Relaxed structures: CdAlS2Cl

Hydrostatic pressure was applied to CdAlS2Cl. The atoms and the lattice relaxed at each pressure.

CdAlS2Cl (P2/m), unstable to distortion according to a learned potential, relaxed in PBEsol+D3(BJ) (GPAW):
{"group": "P2/m", "cell": {"a": 4.159, "b": 3.424, "c": 7.645, "beta": 101.06}, "sites": [["Al", "1g", 0.5, 0, 0.5], ["Cd", "1e", 0.5, 0.5, 0], ["Cl", "1a", 0, 0, 0], ["S", "2n", 0.3498, 0.5, 0.67]]}

CdAlS2Cl (P2/m), unstable to distortion according to a learned potential, relaxed in r2SCAN+D3(BJ) (GPAW):
{"group": "P2/m", "cell": {"a": 4.266, "b": 3.442, "c": 7.752, "beta": 100.78}, "sites": [["Al", "1g", 0.5, 0, 0.5], ["Cd", "1e", 0.5, 0.5, 0], ["Cl", "1a", 0, 0, 0], ["S", "2n", 0.3653, 0.5, 0.6706]]}

CdAlS2Cl (P2/m), at 1.5 GPa, relaxed in r2SCAN (VASP):
{"group": "P2/m", "cell": {"a": 4.253, "b": 3.432, "c": 7.74, "beta": 100.88}, "sites": [["Al", "1g", 0.5, 0, 0.5], ["Cd", "1e", 0.5, 0.5, 0], ["Cl", "1a", 0, 0, 0], ["S", "2n", 0.3631, 0.5, 0.6697]]}

CdAlS2Cl (P2/m), at 1.5 GPa, relaxed in LDA (VASP):
{"group": "P2/m", "cell": {"a": 4.116, "b": 3.406, "c": 7.612, "beta": 101.02}, "sites": [["Al", "1g", 0.5, 0, 0.5], ["Cd", "1e", 0.5, 0.5, 0], ["Cl", "1a", 0, 0, 0], ["S", "2n", 0.3489, 0.5, 0.6698]]}

CdAlS2Cl (P2/m), at 1.5 GPa, relaxed in PBEsol+D3(BJ) (GPAW):
{"group": "P2/m", "cell": {"a": 4.089, "b": 3.407, "c": 7.597, "beta": 101.18}, "sites": [["Al", "1g", 0.5, 0, 0.5], ["Cd", "1e", 0.5, 0.5, 0], ["Cl", "1a", 0, 0, 0], ["S", "2n", 0.3421, 0.5, 0.6693]]}

CdAlS2Cl (P2/m), at 1.5 GPa, relaxed in r2SCAN+D3(BJ) (GPAW):
{"group": "P2/m", "cell": {"a": 4.193, "b": 3.424, "c": 7.703, "beta": 101.04}, "sites": [["Al", "1g", 0.5, 0, 0.5], ["Cd", "1e", 0.5, 0.5, 0], ["Cl", "1a", 0, 0, 0], ["S", "2n", 0.3581, 0.5, 0.6698]]}

CdAlS2Cl (P2/m), at 3 GPa, relaxed in r2SCAN (VASP):
{"group": "P2/m", "cell": {"a": 4.186, "b": 3.416, "c": 7.693, "beta": 101.13}, "sites": [["Al", "1g", 0.5, 0, 0.5], ["Cd", "1e", 0.5, 0.5, 0], ["Cl", "1a", 0, 0, 0], ["S", "2n", 0.3564, 0.5, 0.6689]]}

CdAlS2Cl (P2/m), at 3 GPa, relaxed in LDA (VASP):
{"group": "P2/m", "cell": {"a": 4.057, "b": 3.391, "c": 7.569, "beta": 101.14}, "sites": [["Al", "1g", 0.5, 0, 0.5], ["Cd", "1e", 0.5, 0.5, 0], ["Cl", "1a", 0, 0, 0], ["S", "2n", 0.342, 0.5, 0.6692]]}

CdAlS2Cl (P2/m), at 3 GPa, relaxed in PBEsol+D3(BJ) (GPAW):
{"group": "P2/m", "cell": {"a": 4.03, "b": 3.391, "c": 7.555, "beta": 101.22}, "sites": [["Al", "1g", 0.5, 0, 0.5], ["Cd", "1e", 0.5, 0.5, 0], ["Cl", "1a", 0, 0, 0], ["S", "2n", 0.3353, 0.5, 0.6689]]}

CdAlS2Cl (P2/m), at 3 GPa, relaxed in r2SCAN+D3(BJ) (GPAW):
{"group": "P2/m", "cell": {"a": 4.131, "b": 3.408, "c": 7.659, "beta": 101.23}, "sites": [["Al", "1g", 0.5, 0, 0.5], ["Cd", "1e", 0.5, 0.5, 0], ["Cl", "1a", 0, 0, 0], ["S", "2n", 0.3519, 0.5, 0.6692]]}

CdAlS2Cl (P2/m), at 4.5 GPa, relaxed in r2SCAN (VASP):
{"group": "P2/m", "cell": {"a": 4.129, "b": 3.401, "c": 7.651, "beta": 101.28}, "sites": [["Al", "1g", 0.5, 0, 0.5], ["Cd", "1e", 0.5, 0.5, 0], ["Cl", "1a", 0, 0, 0], ["S", "2n", 0.3507, 0.5, 0.6684]]}

CdAlS2Cl (P2/m), at 4.5 GPa, relaxed in LDA (VASP):
{"group": "P2/m", "cell": {"a": 4.005, "b": 3.377, "c": 7.529, "beta": 101.18}, "sites": [["Al", "1g", 0.5, 0, 0.5], ["Cd", "1e", 0.5, 0.5, 0], ["Cl", "1a", 0, 0, 0], ["S", "2n", 0.3357, 0.5, 0.6688]]}

CdAlS2Cl (P2/m), at 4.5 GPa, relaxed in PBEsol+D3(BJ) (GPAW):
{"group": "P2/m", "cell": {"a": 3.977, "b": 3.377, "c": 7.515, "beta": 101.17}, "sites": [["Al", "1g", 0.5, 0, 0.5], ["Cd", "1e", 0.5, 0.5, 0], ["Cl", "1a", 0, 0, 0], ["S", "2n", 0.329, 0.5, 0.6686]]}

CdAlS2Cl (P2/m), at 4.5 GPa, relaxed in r2SCAN+D3(BJ) (GPAW):
{"group": "P2/m", "cell": {"a": 4.078, "b": 3.393, "c": 7.619, "beta": 101.35}, "sites": [["Al", "1g", 0.5, 0, 0.5], ["Cd", "1e", 0.5, 0.5, 0], ["Cl", "1a", 0, 0, 0], ["S", "2n", 0.3466, 0.5, 0.6688]]}
